Relaxed crystal structures

Lu2FeC4 (Ibam), relaxed in r2SCAN:
{"group": "Ibam", "cell": {"a": 7.385, "b": 9.277, "c": 4.908}, "sites": [["Lu", "8j", 0.1532, 0.3551, 0], ["Fe", "4a", 0, 0, 0.25], ["C", "8j", 0.1595, 0.6307, 0], ["C", "8j", 0.1666, 0.0782, 0]]}

LuFeBe4 (P-6m2), relaxed in r2SCAN:
{"group": "P-6m2", "cell": {"a": 4.706, "c": 3.695}, "sites": [["Lu", "1a", 0, 0, 0], ["Fe", "1c", "1/3", "2/3", 0], ["Be", "1e", "2/3", "1/3", 0], ["Be", "3k", 0.4999, 0.5001, 0.5]]}

LuFeBe4 (P-6m2), no spin, relaxed in r2SCAN:
{"group": "P-6m2", "cell": {"a": 4.642, "c": 3.697}, "sites": [["Lu", "1a", 0, 0, 0], ["Fe", "1c", "1/3", "2/3", 0], ["Be", "1e", "2/3", "1/3", 0], ["Be", "3k", 0.4939, 0.5061, 0.5]]}

Lu4FeC3 (Pm-3m), relaxed in r2SCAN:
{"group": "Pm-3m", "cell": {"a": 5.034}, "sites": [["Lu", "1a", 0, 0, 0], ["Lu", "3c", 0, 0.5, 0.5], ["Fe", "1b", 0.5, 0.5, 0.5], ["C", "3d", 0.5, 0, 0]]}

Lu2FeNi3Al2 (Pn-3m), relaxed in r2SCAN:
{"group": "Pn-3m", "origin": 2, "cell": {"a": 6.182}, "sites": [["Fe", "2a", 0.25, 0.25, 0.25], ["Lu", "4b", 0, 0, 0], ["Al", "4c", 0.5, 0.5, 0.5], ["Ni", "6d", 0.25, 0.75, 0.75]]}

LuFeSi (Pnma), relaxed in r2SCAN:
{"group": "Pnma", "cell": {"a": 6.792, "b": 3.8, "c": 7.83}, "sites": [["Lu", "4c", 0.0314, 0.25, 0.6788], ["Fe", "4c", 0.1269, 0.25, 0.0542], ["Si", "4c", 0.7697, 0.25, 0.1211]]}

LuFeSi (Pnma), no spin, relaxed in r2SCAN:
{"group": "Pnma", "cell": {"a": 6.708, "b": 4.108, "c": 6.77}, "sites": [["Lu", "4c", -0.0144, 0.25, 0.6911], ["Fe", "4c", 0.1511, 0.25, 0.0636], ["Si", "4c", 0.8042, 0.25, 0.1045]]}

LuTiFeCo (F-43m), relaxed in r2SCAN:
{"group": "F-43m", "cell": {"a": 6.238}, "sites": [["Lu", "4a", 0, 0, 0], ["Ti", "4b", 0.5, 0.5, 0.5], ["Fe", "4c", 0.25, 0.25, 0.25], ["Co", "4d", 0.75, 0.75, 0.75]]}

LuSc3FeCo3 (R-3m), relaxed in r2SCAN:
{"group": "R-3m", "cell": {"a": 9.021, "c": 5.588}, "sites": [["Lu", "3a", 0, 0, 0], ["Fe", "3b", 0, 0, 0.5], ["Sc", "9e", 0.5, 0, 0], ["Co", "9d", 0.5, 0, 0.5]]}

Lu2Fe3Si (R-3m), relaxed in r2SCAN:
{"group": "R-3m", "cell": {"a": 5.096, "c": 12.431}, "sites": [["Lu", "6c", 0, 0, 0.3768], ["Fe", "9d", 0.5, 0, 0.5], ["Si", "3a", 0, 0, 0]]}

LuFeNi4 (P-6m2), relaxed in r2SCAN:
{"group": "P-6m2", "cell": {"a": 4.879, "c": 3.873}, "sites": [["Lu", "1a", 0, 0, 0], ["Fe", "1c", "1/3", "2/3", 0], ["Ni", "1e", "2/3", "1/3", 0], ["Ni", "3k", 0.5014, 0.4986, 0.5]]}

LuScFeNi6 (R-3m), relaxed in r2SCAN:
{"group": "R-3m", "cell": {"a": 4.85, "c": 35.21}, "sites": [["Lu", "6c", 0, 0, 0.0507], ["Sc", "6c", 0, 0, 0.1476], ["Fe", "6c", 0, 0, 0.3898], ["Ni", "6c", 0, 0, 0.2774], ["Ni", "3b", 0, 0, 0.5], ["Ni", "9e", 0.5, 0, 0], ["Ni", "18h", 0.5021, 0.4979, 0.1115]]}
